Relaxed point defects in Cd8Te15K16 (C2)

Each is one defect in a periodic cell, named by the atoms that it adds and removes. Nearby atoms may have rearranged, and its site needn't be the most stable one. Unless it was free, the lattice is the bulk crystal's, which may come from another functional.

One Cd vacancy (Cd31K64Te60), relaxed in r2SCAN+rVV10:
155
Lattice="12.8285 -3.6642 0.0718 12.8285 -18.3208 0.0718 -4.2709 0 -31.2475" pbc="T T T"
Cd 8.559 -18.052 -31.098
K 11.036 -13.958 -30.761
K -1.918 -2.696 -30.658
Cd 9.885 -10.661 -30.633
K 15.882 -19.441 -29.913
Te 3.535 -4.94 -29.916
K 3.116 -8.583 -29.841
Cd 6.055 -3.241 -29.794
Te 16.124 -16.013 -29.744
Te 8.413 -12.28 -28.951
Te 8.123 -5.397 -28.928
K 8.355 -15.772 -28.336
K 7.99 -8.827 -28.199
K 13.124 -17.034 -28.014
K 13.085 -9.686 -27.98
Te 13.083 -13.201 -27.85
Te 0.35 -2.221 -27.918
Cd 2.866 -3.561 -27.536
Cd 15.633 -14.563 -27.391
Te 18.026 -20.249 -27.191
K 5.491 -12.885 -26.976
Te 4.951 -9.196 -26.907
K 5.431 -5.774 -26.789
K 10.054 -5.083 -26.115
K 10.147 -12.315 -26.008
Te 10.375 -16.302 -25.697
Te 10.361 -8.888 -25.715
Cd -0.122 -3.611 -25.475
Cd 12.705 -14.644 -25.422
Te 2.283 -5.101 -25.184
Te 15.056 -16.187 -25.069
K 15.329 -19.628 -24.764
K 15.233 -12.27 -24.651
K 19.894 -20.595 -24.162
K 7.028 -9.6 -24.146
Te 7.336 -13.142 -23.886
Te 7.344 -5.767 -23.797
Cd 9.717 -14.67 -23.451
Cd 9.715 -7.316 -23.424
Te 12.092 -13.118 -23.072
Te -0.726 -2.115 -23.138
K 12.344 -16.963 -22.748
K 12.323 -9.612 -22.739
K 16.978 -16.003 -22.175
K 4.15 -5.026 -22.205
Te 17.194 -19.863 -21.806
Te 4.36 -8.858 -21.821
Cd 19.57 -18.313 -21.462
Cd 6.74 -7.309 -21.48
Te 9.113 -16.18 -21.113
Te 9.108 -8.862 -21.105
K 9.334 -12.34 -20.818
K 9.335 -4.991 -20.8
K 14.022 -13.296 -20.166
K 1.199 -2.303 -20.246
Te 1.406 -5.776 -19.892
Te 14.241 -16.768 -19.827
Cd 16.615 -18.311 -19.484
Cd 3.782 -7.318 -19.508
Te 18.985 -16.771 -19.122
Te 6.151 -5.772 -19.142
K 19.206 -20.618 -18.784
K 6.367 -9.637 -18.838
K 11.055 -16.015 -18.22
K 11.049 -8.685 -18.217
Te 11.266 -12.535 -17.886
Te 11.275 -5.209 -17.884
Cd 13.649 -18.321 -17.512
Cd 13.64 -10.993 -17.504
Te 16.028 -19.851 -17.141
Te 16.011 -12.529 -17.108
K 3.405 -5.007 -16.875
K 16.243 -16.01 -16.821
K 8.083 -13.313 -16.285
K 8.093 -5.987 -16.266
Te 21.131 -20.456 -15.85
Te 8.299 -9.465 -15.92
Cd 10.677 -11.005 -15.557
Cd 10.681 -3.675 -15.559
Te 13.052 -16.791 -15.173
Te 13.044 -9.457 -15.168
K 13.268 -13.317 -14.861
K 0.448 -2.318 -14.935
K 5.124 -8.704 -14.301
K 17.951 -19.702 -14.237
Te 5.343 -5.228 -13.966
Te 18.169 -16.229 -13.901
Cd 7.713 -11.017 -13.606
Cd 7.718 -3.682 -13.602
Te 10.087 -12.551 -13.223
Te 10.092 -5.219 -13.221
K 10.307 -16.028 -12.905
K 10.308 -8.7 -12.898
K 14.989 -17.003 -12.287
K 14.992 -9.672 -12.285
Te 2.373 -2.157 -12.004
Te 15.199 -13.155 -11.94
Cd 17.575 -14.695 -11.577
Cd 4.751 -3.692 -11.642
Te 7.112 -9.48 -11.271
Te 19.945 -20.466 -11.194
K 7.34 -6.008 -10.965
K 20.17 -16.994 -10.88
K 12.024 -12.391 -10.325
K 12.037 -5.057 -10.321
Te 12.242 -16.248 -9.993
Te 12.256 -8.923 -9.984
Cd 1.796 -3.705 -9.681
Cd 14.614 -14.71 -9.619
Te 4.177 -5.238 -9.302
Te 16.993 -16.237 -9.235
K 17.212 -19.716 -8.896
K 17.192 -12.379 -8.942
K 9.047 -9.692 -8.399
K 21.857 -20.664 -8.306
Te 9.282 -5.831 -8.061
Te 9.252 -13.163 -8.017
Cd 11.635 -14.71 -7.685
Cd 11.655 -7.383 -7.673
Te 14.012 -13.168 -7.292
Te 1.203 -2.192 -7.331
K 14.295 -16.985 -6.882
K 14.293 -9.668 -6.924
K 6.116 -4.99 -6.408
K 18.863 -16.061 -6.294
Te 6.276 -8.87 -6.083
Te 19.084 -19.847 -5.909
Cd 8.68 -7.348 -5.748
Cd 21.486 -18.351 -5.619
Te 10.986 -16.322 -5.41
Te 10.989 -8.999 -5.388
K 11.32 -12.455 -5.024
K 11.312 -5.099 -5.031
K 15.958 -13.255 -4.384
K 3.064 -2.108 -4.313
Te 3.464 -5.646 -4.036
Te 16.188 -16.693 -3.838
Cd 5.759 -7.315 -3.742
Cd 18.512 -18.312 -3.559
K 8.195 -9.799 -3.253
Te 8.211 -5.883 -3.345
Te 21.061 -16.948 -3.172
K 21.139 -20.669 -2.927
K 12.967 -15.99 -2.681
K 13.101 -8.781 -2.709
Te 13.316 -12.474 -2.204
Te 13.203 -5.297 -2.186
Cd 15.65 -10.875 -1.66
Te 18.036 -12.437 -1.293
Te 17.829 -19.7 -1.204
K 5.531 -4.872 -1.207
Cd 15.357 -17.95 -1.147
K 18.359 -15.959 -1.117
K 10.387 -6.054 -0.545
K 10.469 -12.97 -0.269
